Relaxed point defects in In2Se5 (C2/m)

Each is one defect in a periodic cell, named by the atoms that it adds and removes. Nearby atoms may have rearranged, and its site needn't be the most stable one. Unless it was free, the lattice is the bulk crystal's, which may come from another functional.

One In vacancy (In15Se40, charge -1, atomic moments summing to 1.3 μB), loosely relaxed in r2SCAN+rVV10:
55
Lattice="5.1401 -7.8691 -7.621 -5.1401 -7.8691 7.621 -12.6836 0 -0.0547" pbc="T T T"
Se 5.078 -7.882 -7.576
Se -2.866 -7.849 -7.04
Se 0.741 -7.872 -4.77
Se -5.465 -9.522 -4.672
In -1.938 -7.875 -4.678
Se -5.487 -6.169 -4.668
In -8.091 -9.637 -4.557
In -8.118 -6.072 -4.537
In -5.679 -11.597 -3.102
In -5.693 -4.108 -3.083
Se -8.371 -11.772 -3.014
Se -2.127 -9.86 -2.974
In 0.587 -9.791 -3.004
In 0.573 -5.96 -3.006
Se -2.139 -5.894 -2.97
Se -8.385 -3.941 -2.983
Se -8.852 -7.865 -2.884
Se -10.966 -13.739 -0.75
Se -4.626 -11.712 -0.781
Se -11.008 -9.88 -0.772
Se -4.767 -7.883 -0.803
Se -11.02 -5.866 -0.777
Se -4.612 -3.979 -0.775
Se -10.973 -1.985 -0.7
Se -6.337 -13.757 -0.059
Se -6.277 -9.729 -0.117
Se -6.265 -6.044 -0.102
Se -6.319 -2 -0.088
Se -12.66 -11.882 -0.018
Se -0.027 -7.919 0.019
Se -12.677 -3.93 -0.025
Se -8.055 -11.857 0.683
Se -1.705 -9.832 0.733
Se -8.026 -7.85 0.681
Se -1.717 -5.935 0.713
Se -8.029 -3.856 0.658
Se -1.681 -13.791 0.803
Se -1.679 -1.917 0.803
In -6.904 -11.813 2.925
In -13.211 -9.872 2.923
Se -10.53 -9.874 2.923
In -13.191 -5.831 2.883
Se -10.509 -5.827 2.901
In -6.891 -3.926 2.905
Se -4.202 -3.926 2.934
Se -4.217 -11.799 2.967
In -6.898 -7.881 2.969
Se -4.219 -7.895 2.995
Se -13.535 -7.843 4.57
In -10.85 -7.842 4.596
Se -7.219 -5.883 4.641
Se -7.252 -9.853 4.66
In -4.568 -9.862 4.724
In -4.53 -5.885 4.656
Se -9.716 -7.835 6.845

One In vacancy (In15Se40, charge -3), relaxed in r2SCAN+rVV10:
55
Lattice="5.1401 -7.8691 -7.621 -5.1401 -7.8691 7.621 -12.6836 0 -0.0547" pbc="T T T"
Se 5.087 -7.869 -7.561
Se -2.904 -7.854 -7.034
Se 0.64 -7.876 -4.801
Se -5.435 -9.664 -4.673
Se -5.444 -6.038 -4.691
In -2.074 -7.879 -4.64
In -8.001 -9.641 -4.519
In -8.009 -6.073 -4.525
In -5.66 -11.609 -3.071
In -5.671 -4.11 -3.07
Se -8.377 -11.782 -2.97
Se -2.131 -9.895 -2.974
In 0.569 -9.791 -3.034
In 0.57 -5.962 -3.034
Se -2.133 -5.865 -2.968
Se -8.388 -3.936 -2.969
Se -8.901 -7.857 -2.934
Se -4.603 -11.772 -0.755
Se -11.051 -9.854 -0.79
Se -11.049 -5.893 -0.789
Se -4.603 -3.939 -0.76
Se -10.998 -13.749 -0.722
Se -4.627 -7.859 -0.745
Se -10.996 -1.994 -0.715
Se -6.204 -9.701 -0.11
Se -6.215 -6.028 -0.102
Se -6.349 -2.003 -0.056
Se -6.353 -13.724 -0.043
Se -0.044 -11.847 0.031
Se -0.053 -7.875 0.004
Se -0.037 -3.902 0.037
Se -8.016 -7.856 0.61
Se -8.071 -3.816 0.647
Se -8.075 -11.897 0.66
Se -1.679 -13.788 0.843
Se -1.73 -9.838 0.758
Se -1.73 -5.908 0.761
Se -1.667 -1.953 0.853
In -6.912 -11.8 2.878
Se -4.216 -11.806 2.945
In -13.189 -9.896 2.925
Se -10.522 -9.847 2.934
In -6.874 -7.881 2.859
Se -10.514 -5.869 2.933
In -13.181 -5.821 2.922
In -6.903 -3.955 2.862
Se -4.208 -3.94 2.936
Se -4.192 -7.877 2.976
Se -7.229 -9.832 4.603
Se -13.535 -7.86 4.575
In -10.84 -7.859 4.627
Se -7.222 -5.917 4.592
In -4.547 -9.847 4.685
In -4.539 -5.898 4.673
Se -9.703 -7.854 6.862

One In vacancy (In15Se40, charge -2, atomic moments summing to 0.6 μB), loosely relaxed in r2SCAN+rVV10:
55
Lattice="5.1401 -7.8691 -7.621 -5.1401 -7.8691 7.621 -12.6836 0 -0.0547" pbc="T T T"
Se 5.07 -7.87 -7.546
Se -2.904 -7.857 -7.037
Se 0.674 -7.878 -4.799
In -2.029 -7.878 -4.661
Se -5.422 -6.046 -4.674
Se -5.416 -9.644 -4.643
In -7.996 -9.643 -4.528
In -7.999 -6.073 -4.527
In -5.669 -11.653 -3.126
In -5.667 -4.064 -3.121
Se -8.378 -11.797 -2.996
Se -2.123 -9.868 -2.962
In 0.588 -9.786 -3.024
In 0.589 -5.965 -3.03
Se -2.123 -5.882 -2.967
Se -8.374 -3.927 -2.985
Se -8.861 -7.858 -2.918
Se -4.747 -7.867 -0.872
Se -4.624 -11.775 -0.79
Se -11.046 -9.867 -0.777
Se -11.041 -5.882 -0.785
Se -4.618 -3.938 -0.788
Se -10.998 -13.73 -0.697
Se -10.995 -2 -0.694
Se -6.229 -9.719 -0.14
Se -6.23 -6.018 -0.126
Se -6.328 -1.994 -0.05
Se -6.337 -13.742 -0.043
Se -0.032 -11.849 0.034
Se -0.049 -7.877 0.009
Se -0.028 -3.902 0.031
Se -8.02 -11.821 0.652
Se -1.744 -9.816 0.741
Se -7.985 -7.856 0.653
Se -1.742 -5.923 0.73
Se -8.013 -3.902 0.652
Se -1.68 -13.794 0.85
Se -1.671 -1.948 0.852
In -6.911 -11.815 2.912
Se -4.219 -11.799 2.946
In -13.206 -9.88 2.907
Se -10.525 -9.819 2.899
Se -10.524 -5.892 2.897
In -13.203 -5.841 2.896
In -6.91 -3.933 2.916
Se -4.219 -3.947 2.947
In -6.888 -7.875 2.953
Se -4.212 -7.875 3.012
Se -7.24 -9.85 4.643
Se -13.554 -7.859 4.573
In -10.869 -7.857 4.615
Se -7.237 -5.898 4.645
In -4.549 -9.871 4.71
In -4.546 -5.88 4.704
Se -9.73 -7.858 6.859

One Se vacancy (In16Se39, charge +2), relaxed in r2SCAN+rVV10:
55
Lattice="5.1401 -7.8691 -7.621 -5.1401 -7.8691 7.621 -12.6836 0 -0.0547" pbc="T T T"
Se -2.93 -7.858 -6.992
In -7.931 -9.838 -4.799
In -1.753 -7.867 -4.757
Se 0.972 -7.862 -4.783
In -7.92 -5.907 -4.802
Se -5.29 -9.852 -4.64
Se -5.282 -5.883 -4.636
Se -8.461 -11.736 -3.07
Se -8.396 -7.869 -3.121
Se -8.459 -4.015 -3.071
Se -2.049 -9.807 -3.005
In 0.618 -9.793 -3.037
Se -2.046 -5.925 -3.009
In 0.622 -5.931 -3.04
In -5.743 -11.831 -2.948
In -5.694 -7.871 -2.944
In -5.741 -3.908 -2.944
Se -10.951 -9.69 -0.783
Se -10.971 -6.018 -0.77
Se -4.6 -11.812 -0.688
Se -4.621 -7.854 -0.66
Se -4.62 -3.928 -0.672
Se -11.542 -14.019 -0.452
Se -11.563 -1.735 -0.444
Se -12.672 -11.441 -0.06
Se -6.334 -13.763 -0.033
Se -6.335 -9.84 -0.032
Se -0.001 -7.87 -0.001
Se -6.348 -5.891 -0.027
Se -0.016 -4.298 0.003
Se -6.348 -1.969 -0.025
Se -1.109 -13.999 0.377
Se -1.129 -1.708 0.388
Se -8.061 -11.809 0.614
Se -8.063 -7.882 0.601
Se -8.083 -3.924 0.63
Se -1.716 -9.724 0.716
Se -1.735 -6.033 0.728
In -6.938 -11.829 2.886
In -6.985 -7.866 2.882
Se -10.636 -5.93 2.948
In -6.942 -3.906 2.891
Se -4.219 -11.727 3.01
In -13.303 -9.807 2.982
Se -10.636 -9.81 2.95
In -13.303 -5.942 2.981
Se -4.223 -3.995 3.011
Se -4.284 -7.868 3.058
Se -7.395 -9.852 4.577
Se -7.387 -5.887 4.582
In -4.755 -9.831 4.738
Se -13.654 -7.876 4.725
In -10.929 -7.87 4.7
In -4.745 -5.899 4.734
Se -9.751 -7.879 6.934

One Se vacancy (In16Se39, charge -2), loosely relaxed in r2SCAN+rVV10:
55
Lattice="5.1401 -7.8691 -7.621 -5.1401 -7.8691 7.621 -12.6836 0 -0.0547" pbc="T T T"
Se -2.901 -7.87 -6.939
In -8.128 -9.802 -4.795
In -8.121 -5.924 -4.798
Se -5.415 -9.823 -4.712
In -1.736 -7.873 -4.686
Se 0.928 -7.865 -4.657
Se -5.406 -5.895 -4.709
Se -8.446 -11.771 -3.045
In -5.788 -11.782 -3.004
Se -2.092 -9.837 -2.981
Se -8.435 -7.861 -3.032
In -5.776 -7.859 -3.006
Se -2.094 -5.91 -2.981
Se -8.441 -3.957 -3.05
In -5.785 -3.937 -3
In 0.618 -9.853 -2.916
In 0.614 -5.89 -2.906
Se -10.909 -9.759 -0.764
Se -10.914 -5.968 -0.752
Se -10.967 -13.708 -0.73
Se -4.636 -11.801 -0.745
Se -4.635 -7.865 -0.744
Se -4.636 -3.944 -0.739
Se -10.973 -2.036 -0.723
Se -12.68 -3.752 -0.052
Se -6.333 -13.761 -0.036
Se 0.003 -11.988 -0.006
Se -6.349 -9.829 -0.026
Se 0.001 -7.87 -0.003
Se -6.335 -5.901 -0.033
Se -6.345 -1.967 -0.026
Se -1.71 -13.699 0.662
Se -8.045 -11.797 0.682
Se -1.764 -9.769 0.696
Se -8.051 -7.872 0.684
Se -1.771 -5.98 0.705
Se -8.044 -3.931 0.686
Se -1.716 -2.032 0.666
In -6.897 -11.798 2.944
In -13.293 -9.845 2.85
Se -10.586 -9.829 2.923
In -6.909 -7.876 2.946
In -13.298 -5.884 2.857
Se -10.589 -5.898 2.925
In -6.891 -3.949 2.946
Se -4.24 -11.781 2.99
Se -4.25 -7.877 2.971
Se -4.233 -3.965 2.984
Se -13.609 -7.868 4.601
In -10.944 -7.864 4.628
Se -7.277 -9.838 4.651
In -4.562 -9.813 4.738
Se -7.266 -5.911 4.651
In -4.554 -5.934 4.732
Se -9.777 -7.865 6.88

One Se vacancy (In16Se39, charge -4), relaxed in r2SCAN+rVV10:
55
Lattice="5.1401 -7.8691 -7.621 -5.1401 -7.8691 7.621 -12.6836 0 -0.0547" pbc="T T T"
Se -2.944 -7.72 -6.782
In -8.407 -6.671 -4.874
In -8.117 -9.453 -4.848
Se -5.359 -9.623 -4.678
Se 0.653 -7.783 -4.726
Se -5.852 -6.069 -4.581
In -1.982 -7.775 -4.389
In 2.172 -5.898 -3.249
In -5.721 -11.578 -3.094
Se -8.415 -11.537 -3.115
In 0.645 -9.764 -3.08
In -6.047 -4.051 -3.062
Se -2.035 -9.924 -2.877
Se -2.536 -5.852 -2.806
Se -8.603 -3.53 -2.719
In -6.7 -8.011 -2.452
Se -10.79 -9.618 -0.93
Se -4.679 -3.757 -0.901
Se -10.858 -13.663 -0.785
Se -4.639 -11.66 -0.771
Se -10.894 -1.836 -0.844
Se -4.604 -7.802 -0.651
Se -10.821 -5.839 -0.729
Se 0.078 -4.262 -0.167
Se -0.106 -0.427 -0.168
Se -12.599 -12.093 -0.087
Se -12.555 -8.099 -0.124
Se -6.408 -14.051 0.036
Se -6.315 -2.211 0.007
Se -6.281 -10.108 0.115
Se -6.249 -6.188 0.067
Se -1.719 -13.544 0.502
Se -1.748 -2.063 0.474
Se -1.661 -5.808 0.634
Se -1.63 -9.674 0.681
Se -8.076 -7.72 0.745
Se -8.076 -3.734 0.726
Se -8.061 -11.699 0.834
Se -4.254 -11.89 2.892
Se -10.662 -9.829 2.924
In -6.863 -7.944 2.944
Se -4.18 -7.884 2.947
Se -10.554 -5.803 2.932
In -13.244 -5.683 2.873
Se -4.197 -3.96 2.919
In -6.881 -3.947 2.936
In -13.353 -9.766 2.968
In -6.912 -12.035 3.101
In -4.492 -9.955 4.584
Se -7.183 -9.875 4.636
In -10.92 -7.826 4.592
Se -13.583 -7.645 4.586
Se -7.177 -5.927 4.632
In -4.488 -5.931 4.668
Se -9.767 -7.692 6.849

One Se vacancy (In16Se39, charge +1, atomic moments summing to 0.6 μB), loosely relaxed in r2SCAN+rVV10:
55
Lattice="5.1401 -7.8691 -7.621 -5.1401 -7.8691 7.621 -12.6836 0 -0.0547" pbc="T T T"
Se -2.906 -7.846 -6.971
In -7.949 -9.83 -4.837
Se 0.989 -7.906 -4.776
Se -5.292 -9.864 -4.654
In -1.722 -7.901 -4.738
In -8.067 -5.938 -4.742
Se -5.383 -5.902 -4.699
Se -8.485 -11.725 -3.093
Se -8.408 -7.918 -3.061
In -5.776 -11.829 -2.955
In 0.659 -9.873 -3.031
Se -2.025 -9.829 -2.985
In -5.715 -7.871 -2.98
In 0.668 -5.964 -3.043
Se -2.017 -5.935 -3.016
Se -8.452 -4.017 -2.975
In -5.759 -3.943 -2.979
Se -10.909 -9.728 -0.805
Se -10.932 -5.856 -0.789
Se -11.059 -13.697 -0.722
Se -4.62 -11.773 -0.704
Se -4.626 -7.842 -0.696
Se -4.621 -3.909 -0.715
Se -11.589 -1.32 -0.468
Se -12.682 -8.251 -0.053
Se -6.343 -13.803 -0.031
Se 0.002 -11.97 -0.009
Se -6.331 -9.844 -0.035
Se -6.347 -5.924 -0.022
Se -0.019 -4.439 0.008
Se -6.33 -2.017 -0.032
Se -1.106 -1.329 0.42
Se -1.608 -13.693 0.641
Se -8.043 -11.793 0.643
Se -8.056 -7.84 0.626
Se -1.757 -9.754 0.745
Se -1.77 -5.885 0.748
Se -8.061 -3.913 0.655
In -6.904 -11.82 2.903
Se -10.66 -9.833 2.926
In -6.962 -7.867 2.908
Se -4.225 -3.993 2.912
In -6.916 -3.933 2.914
Se -4.199 -11.709 3.047
In -13.344 -9.886 2.983
Se -4.27 -7.911 2.998
In -13.356 -5.98 2.996
Se -10.673 -5.941 2.959
Se -7.397 -9.851 4.59
Se -7.291 -5.899 4.627
Se -13.673 -7.924 4.729
In -10.958 -7.909 4.683
In -4.612 -5.924 4.666
In -4.741 -9.814 4.785
Se -9.762 -7.863 6.907

One Se vacancy (In16Se39, charge -1, atomic moments summing to 0.6 μB), loosely relaxed in r2SCAN+rVV10:
55
Lattice="5.1401 -7.8691 -7.621 -5.1401 -7.8691 7.621 -12.6836 0 -0.0547" pbc="T T T"
Se -2.907 -7.87 -6.95
In -8.115 -9.81 -4.774
In -8.105 -5.924 -4.772
Se -5.418 -9.837 -4.691
In -1.733 -7.869 -4.704
Se 0.941 -7.862 -4.67
Se -5.404 -5.893 -4.688
Se -8.469 -11.783 -3.043
In -5.796 -11.802 -2.983
Se -2.081 -9.83 -2.991
Se -8.432 -7.866 -3.024
In -5.76 -7.866 -2.989
Se -2.088 -5.906 -2.994
Se -8.458 -3.956 -3.041
In -5.784 -3.93 -2.978
In 0.618 -9.836 -2.928
In 0.609 -5.894 -2.927
Se -10.919 -9.77 -0.757
Se -10.935 -5.947 -0.751
Se -11.031 -13.776 -0.698
Se -4.627 -11.804 -0.734
Se -4.63 -7.868 -0.722
Se -4.628 -3.939 -0.721
Se -11.063 -1.964 -0.69
Se -12.677 -11.905 -0.057
Se -6.333 -13.764 -0.038
Se -6.351 -9.827 -0.03
Se 0.001 -7.87 -0.003
Se -6.332 -5.902 -0.029
Se -0.003 -3.836 -0.001
Se -6.346 -1.965 -0.022
Se -1.624 -13.768 0.633
Se -1.648 -1.961 0.637
Se -8.054 -11.802 0.664
Se -1.745 -9.789 0.692
Se -8.053 -7.871 0.665
Se -1.762 -5.967 0.695
Se -8.053 -3.931 0.676
In -6.899 -11.803 2.921
In -13.288 -9.841 2.868
Se -10.591 -9.832 2.932
In -6.923 -7.868 2.931
In -13.299 -5.901 2.866
Se -10.6 -5.905 2.933
In -6.884 -3.933 2.926
Se -4.223 -11.78 2.981
Se -4.25 -7.871 2.966
Se -4.209 -3.954 2.982
Se -7.28 -9.84 4.63
Se -13.621 -7.872 4.611
In -10.947 -7.869 4.643
Se -7.263 -5.898 4.633
In -4.578 -9.814 4.712
In -4.564 -5.924 4.714
Se -9.772 -7.868 6.888

One Se vacancy (In16Se39, charge -3, atomic moments summing to 0.6 μB), loosely relaxed in r2SCAN+rVV10:
55
Lattice="5.1401 -7.8691 -7.621 -5.1401 -7.8691 7.621 -12.6836 0 -0.0547" pbc="T T T"
Se -2.985 -7.746 -6.804
Se 0.647 -7.896 -4.798
Se -5.303 -9.707 -4.721
In -8.153 -9.359 -4.619
In -8.444 -6.428 -4.613
Se -5.808 -5.99 -4.619
In -1.982 -7.796 -4.432
In 1.843 -6.008 -3.28
In -5.735 -11.657 -3.093
Se -8.408 -11.575 -3.063
In 0.595 -9.819 -3.035
In -5.944 -3.969 -3.029
Se -2.072 -9.916 -2.868
In -6.139 -7.987 -2.774
Se -2.443 -5.866 -2.835
Se -8.524 -3.618 -2.823
Se -10.787 -9.533 -0.939
Se -10.847 -13.656 -0.833
Se -4.637 -11.688 -0.783
Se -10.942 -5.794 -0.765
Se -4.651 -3.757 -0.836
Se -10.882 -1.851 -0.838
Se -4.572 -7.758 -0.675
Se -12.601 -12.137 -0.063
Se -12.567 -8.056 -0.139
Se -0.018 -4.206 -0.096
Se -0.022 -0.389 -0.08
Se -6.423 -14.088 0.037
Se -6.323 -10.157 0.039
Se -6.293 -6.188 0.015
Se -6.34 -2.225 0.02
Se -1.674 -13.598 0.608
Se -1.634 -9.671 0.673
Se -8.085 -7.717 0.726
Se -1.734 -5.765 0.669
Se -8.087 -3.781 0.719
Se -1.701 -1.947 0.657
Se -8.074 -11.696 0.807
Se -4.271 -11.858 2.864
In -13.304 -9.778 2.923
Se -10.603 -9.811 2.898
In -6.888 -7.948 2.939
Se -4.206 -7.909 2.919
Se -10.576 -5.818 2.882
In -13.272 -5.709 2.883
Se -4.234 -3.966 2.921
In -6.919 -3.951 2.951
In -6.923 -11.997 3.077
In -4.51 -9.948 4.609
In -10.919 -7.823 4.573
Se -13.588 -7.693 4.572
In -4.513 -5.955 4.639
Se -7.203 -5.941 4.641
Se -7.192 -9.867 4.662
Se -9.787 -7.719 6.841

One interstitial In atom (In17Se40, charge +1), loosely relaxed in r2SCAN+rVV10:
57
Lattice="5.1401 -7.8691 -7.621 -5.1401 -7.8691 7.621 -12.6836 0 -0.0547" pbc="T T T"
Se -2.95 -7.854 -6.727
In -8.087 -9.922 -4.877
Se -5.395 -9.892 -4.799
In -8.163 -5.969 -4.655
Se -5.438 -5.971 -4.722
Se 0.808 -7.727 -4.567
In -1.823 -7.693 -4.422
Se -8.402 -11.857 -3.064
In -5.734 -11.826 -3.065
Se -8.394 -8.045 -3.065
In -5.736 -7.988 -3.042
In -5.757 -4.026 -3
Se -8.427 -4.053 -2.886
Se -2.158 -9.73 -2.791
Se -2.185 -5.733 -2.776
In 0.566 -9.587 -2.719
In 0.381 -5.206 -2.103
Se -10.827 -6.989 -1.132
Se -10.627 -1.711 -0.988
Se -4.527 -11.828 -0.825
Se -4.548 -7.8 -0.796
Se -4.547 -4.09 -0.766
Se -11.042 -13.88 -0.711
Se -11.064 -10.269 -0.576
Se -5.947 -13.649 -0.162
Se -5.981 -5.971 -0.173
Se -11.733 -3.618 -0.127
Se -0.036 -15.542 -0.016
Se -0.181 -11.757 0.124
Se -6.692 -9.87 0.147
Se -0.062 -7.925 0.085
Se -6.819 -1.887 0.151
Se -1.48 -5.982 0.577
Se -1.747 -2.379 0.582
Se -8.18 -8.049 0.729
Se -1.85 -14.107 0.827
Se -8.037 -11.822 0.775
Se -8.082 -3.795 0.833
Se -1.925 -10.179 0.899
In -4.123 -1.502 1.017
Se -4.215 -7.707 2.824
In -13.168 -5.921 2.824
Se -10.622 -9.957 2.893
In -6.916 -7.756 2.901
Se -10.473 -5.953 2.868
In -6.862 -11.765 3.028
In -13.326 -9.935 3
In -6.946 -3.807 3.122
Se -4.281 -3.736 3.085
Se -4.203 -11.872 3.221
In -10.903 -7.951 4.517
In -4.487 -9.622 4.558
Se -13.553 -7.851 4.594
Se -7.175 -9.724 4.655
Se -7.207 -5.86 4.686
In -4.539 -5.835 4.654
Se -9.515 -7.572 6.63

One interstitial In atom (In17Se40, charge +3), loosely relaxed in r2SCAN+rVV10:
57
Lattice="5.1401 -7.8691 -7.621 -5.1401 -7.8691 7.621 -12.6836 0 -0.0547" pbc="T T T"
Se 5.03 -7.935 -7.554
Se -2.951 -7.839 -6.881
In -8.127 -9.807 -4.699
Se 0.89 -7.856 -4.703
Se -5.429 -5.886 -4.663
Se -5.427 -9.8 -4.649
In -1.81 -7.864 -4.587
In -8.129 -5.891 -4.639
In -5.836 -11.793 -2.996
Se -8.525 -11.735 -2.961
In 0.614 -9.817 -3.011
Se -8.46 -7.855 -2.953
In -5.779 -3.931 -2.964
Se -2.065 -9.835 -2.873
In -5.782 -7.826 -2.937
Se -2.092 -5.901 -2.889
In 0.612 -5.928 -2.931
Se -8.447 -3.917 -2.937
Se -10.891 -13.695 -0.792
Se -10.916 -9.849 -0.794
Se -4.449 -8.136 -0.806
Se -10.907 -5.702 -0.765
Se -4.434 -3.597 -0.828
Se -10.932 -1.912 -0.79
Se -4.7 -11.797 -0.69
Se -12.395 -3.826 -0.183
Se -12.589 -12.049 -0.066
Se -12.656 -8.283 -0.072
Se -6.322 -10.123 0.01
Se -6.259 -1.77 -0.007
Se -6.495 -13.83 0.062
Se -7.057 -5.886 0.086
In -4.203 -5.874 0.533
Se -1.662 -13.743 0.721
Se -8.101 -11.825 0.737
Se -1.688 -9.847 0.729
Se -1.605 -5.9 0.702
Se -1.729 -1.779 0.723
Se -8.286 -7.776 0.802
Se -8.248 -3.954 0.816
Se -4.228 -11.838 2.917
Se -4.353 -7.819 2.896
Se -10.694 -5.874 2.915
Se -4.35 -4.037 2.906
In -6.928 -11.837 3.012
In -13.261 -9.85 2.955
Se -10.56 -9.807 2.967
In -7.038 -7.898 3.034
In -13.389 -5.879 3.006
In -7.034 -3.923 3.068
In -4.534 -9.892 4.605
In -10.973 -7.825 4.621
Se -7.203 -9.852 4.715
Se -13.666 -7.886 4.669
In -4.652 -5.952 4.731
Se -7.347 -5.919 4.745
Se -9.847 -7.845 6.935

One interstitial In atom (In17Se40, charge -1), loosely relaxed in r2SCAN+rVV10:
57
Lattice="5.1401 -7.8691 -7.621 -5.1401 -7.8691 7.621 -12.6836 0 -0.0547" pbc="T T T"
Se -2.958 -7.41 -6.698
In -8.112 -6.12 -4.946
Se -5.306 -9.899 -4.784
In -8.009 -10.028 -4.703
Se 0.991 -7.807 -4.632
Se -5.495 -5.785 -4.553
In -1.713 -7.798 -4.53
Se -8.819 -4.247 -3.295
Se -8.377 -7.986 -3.089
In -5.699 -7.921 -3.096
In -5.505 -11.902 -3.047
In 0.661 -5.791 -2.993
Se -8.18 -11.9 -2.894
Se -1.905 -9.813 -2.9
In 0.772 -9.781 -2.856
Se -2.026 -5.813 -2.84
In -6.158 -4.005 -2.569
Se -4.471 -11.613 -0.756
Se -4.505 -7.885 -0.844
Se -4.261 -4.056 -0.847
Se -10.952 -5.759 -0.743
Se -7.714 -2.464 -0.749
Se -11.002 -1.786 -0.739
Se -10.978 -13.734 -0.638
Se -10.821 -9.634 -0.632
Se -6.139 -9.914 -0.101
Se -6.206 -6.106 -0.067
Se -12.701 -12.042 -0.021
Se -12.599 -8.094 0.03
Se -12.725 -4.247 0.025
Se -0.086 -0.273 0.031
Se -6.492 -13.675 0.145
In -5.338 -1.959 0.499
Se -1.836 -13.577 0.559
Se -7.966 -7.784 0.644
Se -7.999 -11.646 0.715
Se -1.69 -9.685 0.716
Se -8.183 -4.264 0.675
Se -1.742 -5.824 0.838
Se -1.767 -1.924 0.803
In -6.449 -3.55 2.609
Se -4.376 -11.693 2.894
In -6.873 -7.729 2.935
Se -10.51 -6.063 2.923
In -13.34 -9.995 2.952
Se -4.181 -7.802 2.968
In -13.199 -6.017 2.997
In -7.058 -11.71 3.08
Se -10.683 -10.042 3.124
Se -3.732 -3.906 3.219
Se -7.098 -5.57 4.38
In -4.58 -9.785 4.658
Se -7.272 -9.644 4.698
Se -13.604 -7.969 4.686
In -10.905 -7.987 4.696
In -4.479 -5.87 4.732
Se -9.656 -7.616 6.862

One interstitial In atom (In17Se40, charge -3), loosely relaxed in r2SCAN+rVV10:
57
Lattice="5.1401 -7.8691 -7.621 -5.1401 -7.8691 7.621 -12.6836 0 -0.0547" pbc="T T T"
Se -3.005 -7.572 -6.61
In -8.06 -6.016 -4.817
In -7.935 -9.922 -4.702
Se -5.253 -9.906 -4.698
Se 1.034 -7.794 -4.634
In -1.66 -7.806 -4.505
Se -5.442 -5.773 -4.484
Se -8.87 -4.185 -3.262
In -5.545 -11.972 -3.021
Se -8.231 -11.848 -2.967
Se -8.327 -7.963 -3.033
In -5.631 -7.886 -2.986
In 0.74 -5.71 -3.007
Se -1.88 -9.838 -2.887
In 0.791 -9.788 -2.92
Se -1.967 -5.804 -2.843
In -6.066 -3.874 -2.603
Se -7.364 -2.082 -1.189
Se -10.825 -2.129 -0.927
Se -10.799 -13.878 -0.816
Se -10.839 -6.032 -0.785
Se -4.501 -11.802 -0.744
Se -10.811 -9.914 -0.687
Se -4.499 -8.045 -0.744
Se -4.399 -4.295 -0.671
Se -12.497 -15.485 -0.143
Se -12.562 -11.51 -0.067
Se -6.048 -9.881 -0.119
Se -12.613 -7.544 -0.084
Se -12.568 -3.625 -0.123
Se -6.613 -5.959 0.125
Se -6.559 -13.758 0.186
In -5.34 -1.958 0.477
Se -1.585 -13.952 0.58
Se -1.664 -9.995 0.641
Se -1.684 -5.956 0.616
Se -8.1 -11.804 0.725
Se -8.063 -8.065 0.702
Se -1.589 -2.053 0.732
Se -8.345 -4.489 0.944
In -6.551 -3.489 2.555
Se -4.405 -11.677 2.835
In -13.234 -5.884 2.832
In -13.357 -9.914 2.933
Se -4.365 -7.801 2.866
In -7.075 -11.708 3.029
Se -10.703 -9.944 3.042
In -7.057 -7.699 2.991
Se -10.604 -6.218 3.102
Se -3.789 -3.935 3.108
Se -13.946 -7.809 4.368
Se -7.109 -5.583 4.485
In -4.625 -9.72 4.595
Se -7.306 -9.711 4.732
In -4.503 -5.854 4.652
In -11.221 -8.129 4.986
Se -9.536 -7.634 6.887

One interstitial In atom (In17Se40, charge +2, atomic moments summing to 0.7 μB), loosely relaxed in r2SCAN+rVV10:
57
Lattice="5.1401 -7.8691 -7.621 -5.1401 -7.8691 7.621 -12.6836 0 -0.0547" pbc="T T T"
Se -3.15 -7.941 -6.787
Se -5.463 -9.872 -4.689
Se 0.865 -7.86 -4.665
In -8.094 -5.919 -4.668
Se -5.399 -5.945 -4.672
In -8.148 -9.866 -4.63
In -1.828 -7.813 -4.599
In -5.748 -11.819 -2.979
In -5.762 -7.926 -2.982
In -5.743 -3.957 -2.99
Se -8.436 -11.852 -2.935
Se -2.117 -9.807 -2.895
In 0.57 -9.775 -2.892
Se -8.453 -7.885 -2.947
Se -2.049 -5.876 -2.888
In 0.631 -5.829 -2.931
Se -8.408 -3.971 -2.947
Se -10.859 -9.925 -0.759
Se -4.429 -4.281 -0.841
Se -10.825 -2.146 -0.794
Se -10.863 -13.766 -0.733
Se -4.597 -11.837 -0.695
Se -4.606 -7.868 -0.701
Se -10.849 -5.999 -0.746
Se -6.13 -13.577 -0.061
Se -6.109 -6.084 -0.067
Se -12.376 -3.894 -0.138
Se -12.586 -15.37 -0.032
Se -12.564 -11.523 -0.044
Se -12.691 -7.695 0.006
Se -6.554 -9.83 0.121
Se -7.115 -1.984 0.058
Se -1.663 -13.853 0.735
Se -1.64 -9.864 0.722
Se -1.668 -6.037 0.724
Se -1.516 -2.052 0.688
In -4.237 -1.972 0.671
Se -8.06 -11.741 0.755
Se -8.072 -7.963 0.764
Se -8.238 -3.922 0.852
Se -4.206 -11.777 2.945
Se -10.551 -9.861 2.948
Se -4.22 -7.854 2.946
In -13.231 -5.903 2.93
Se -10.533 -5.925 2.946
In -6.892 -11.782 3.018
In -13.252 -9.854 2.972
In -6.91 -7.857 3.033
Se -4.264 -3.877 2.978
In -6.95 -3.948 3.06
In -10.906 -7.903 4.643
Se -7.196 -9.832 4.742
In -4.497 -9.799 4.677
Se -13.576 -7.873 4.656
Se -7.174 -5.899 4.75
In -4.484 -5.904 4.683
Se -9.574 -7.563 6.77
